Relaxed structures: Fm-3m Ag(100) on C2/c V2Se9(110)

8 cells of Ag(100) on 1 of V2Se9(110), with [010] along [001]; the film is strained by +3.4% and −3.4% in the plane and +0.0% along its normal. The learned potential PET-MAD placed the film on the substrate, for up to three pairs of terminations. DFT then relaxed up to 6 Å on each side of the interface, with the rest of the substrate held and the rest of the film rigid, and the same atoms of each slab alone.

The interface (Ag48Se54V12), relaxed in r2SCAN+rVV10:
114
Lattice="8.1498 0 0 -0.5548 8.178 0 0 0 50.4" pbc="T T F"
Se 5.01 5.797 7.365
Se 3.109 3.157 8.207
Se 7.029 5.812 8.471
V 5.429 4.095 9.028
Se 5.545 1.676 9.36
Se 1.713 4.207 9.781
Se 1.178 0.809 9.917
Se 2.638 7.87 9.945
Se 7.366 3.017 10.173
V 3.165 2.186 10.55
Se 4.413 4.621 10.984
Se 0.354 6.111 12.042
Se 6.149 7.09 12.051
V 2.14 0.204 12.16
Se 4.249 1.508 12.699
Se 2.251 2.63 12.853
Se 7.84 0.729 13.004
Se 2.791 6.322 13.01
Se 6.31 4.296 14.174
V 7.312 6.608 14.278
Se 1.61 7.539 14.643
Se 0.136 4.526 15.326
Se 5.24 7.455 15.422
Se 3.765 4.442 16.105
V 6.214 5.373 16.47
Se 7.215 7.684 16.573
Se 6.24 3.074 17.743
Se 2.585 5.659 17.737
Se 3.695 1.149 17.944
Se 1.72 2.322 17.964
V 3.792 3.599 18.595
Se 7.421 4.897 18.65
Se 5.003 5.891 18.705
Se 7.214 0.364 20.145
Se 0.928 7.548 20.089
V 2.694 1.662 20.2
Se 4.765 2.939 20.83
Se 2.79 4.113 20.85
Se 0.245 2.188 21.051
Se 3.346 7.78 21.057
Se 6.865 5.755 22.221
V -0.283 8.066 22.325
Se 2.72 0.819 22.69
Se 0.69 5.984 23.372
Se 6.35 0.736 23.469
Se 4.32 5.9 24.152
V 6.768 6.832 24.517
Se 0.175 0.965 24.62
Se 6.819 4.552 25.798
Se 3.097 7.069 25.779
Se 2.38 3.645 25.89
Se 4.391 2.563 26.005
V 4.364 5.043 26.602
Se -0.2 6.428 26.692
Se 5.578 7.328 26.751
Se 7.568 1.866 28.144
V 3.259 3.088 28.182
Se 2.251 0.757 28.448
Se 0.795 3.697 28.712
Se 3.295 5.571 28.818
Se 5.262 4.373 28.868
Se 4.463 1.112 29.118
V 0.582 1.724 30.305
Se 7.529 7.675 30.746
Se 2.655 2.771 31.214
Se 6.921 3.044 31.311
Ag 3.11 0.783 32.849
Ag 7.079 0.865 32.849
Ag 2.772 5.048 32.891
Ag 6.739 5.137 32.94
Ag 0.669 6.968 32.886
Ag 4.631 7.043 32.928
Ag 4.863 2.971 32.99
Ag 0.779 3.111 33.032
Ag 1.004 0.924 34.931
Ag 5.075 0.924 34.948
Ag 2.598 7.073 34.937
Ag 2.864 2.983 34.99
Ag 6.946 2.976 35.001
Ag 4.771 5.031 34.975
Ag 0.679 5.071 34.998
Ag 6.679 7.099 34.959
Ag 3.031 0.932 36.983
Ag 7.094 0.942 36.997
Ag 0.84 2.989 36.999
Ag 4.914 2.986 37.001
Ag 2.738 5.042 36.993
Ag 6.802 5.043 37.006
Ag 0.565 7.088 37
Ag 4.634 7.082 36.99
Ag 0.98 0.947 39.058
Ag 5.055 0.947 39.058
Ag 2.879 2.991 39.058
Ag 6.954 2.991 39.058
Ag 0.703 5.036 39.058
Ag 4.777 5.036 39.058
Ag 2.601 7.08 39.058
Ag 6.676 7.08 39.058
Ag 3.011 0.941 41.104
Ag 7.086 0.941 41.104
Ag 0.835 2.986 41.104
Ag 4.909 2.986 41.104
Ag 2.733 5.03 41.104
Ag 6.808 5.03 41.104
Ag 0.557 7.075 41.104
Ag 4.632 7.075 41.104
Ag 0.972 0.943 43.108
Ag 5.047 0.943 43.108
Ag 2.871 2.987 43.108
Ag 6.946 2.987 43.108
Ag 0.695 5.032 43.108
Ag 4.77 5.032 43.108
Ag 2.594 7.076 43.108
Ag 6.669 7.076 43.108

The strained slab of Fm-3m Ag(100) alone (Ag48), relaxed in r2SCAN+rVV10:
48
Lattice="8.1498 0 0 -0.5548 8.178 0 0 0 24" pbc="T T F"
Ag 3.013 0.975 6.928
Ag 7.088 0.975 6.928
Ag 0.837 3.019 6.928
Ag 4.912 3.019 6.928
Ag 2.736 5.064 6.928
Ag 6.81 5.064 6.928
Ag 0.559 7.109 6.928
Ag 4.634 7.109 6.928
Ag 0.976 0.975 8.928
Ag 5.051 0.975 8.928
Ag 2.875 3.019 8.928
Ag 6.95 3.019 8.928
Ag 0.698 5.064 8.928
Ag 4.773 5.064 8.928
Ag 2.597 7.108 8.928
Ag 6.672 7.108 8.928
Ag 3.014 0.975 10.958
Ag 7.089 0.975 10.958
Ag 0.838 3.019 10.958
Ag 4.913 3.019 10.958
Ag 2.737 5.064 10.958
Ag 6.812 5.064 10.958
Ag 0.561 7.108 10.958
Ag 4.636 7.108 10.958
Ag 0.978 0.975 13.021
Ag 5.053 0.975 13.021
Ag 2.877 3.02 13.021
Ag 6.952 3.02 13.021
Ag 0.701 5.064 13.021
Ag 4.776 5.064 13.021
Ag 2.6 7.109 13.021
Ag 6.674 7.109 13.021
Ag 3.009 0.97 15.067
Ag 7.084 0.97 15.067
Ag 0.833 3.014 15.067
Ag 4.908 3.014 15.067
Ag 2.732 5.059 15.067
Ag 6.807 5.059 15.067
Ag 0.555 7.103 15.067
Ag 4.63 7.103 15.067
Ag 0.971 0.972 17.071
Ag 5.046 0.972 17.071
Ag 2.869 3.016 17.071
Ag 6.944 3.016 17.071
Ag 0.693 5.061 17.071
Ag 4.768 5.061 17.071
Ag 2.592 7.105 17.071
Ag 6.667 7.105 17.071
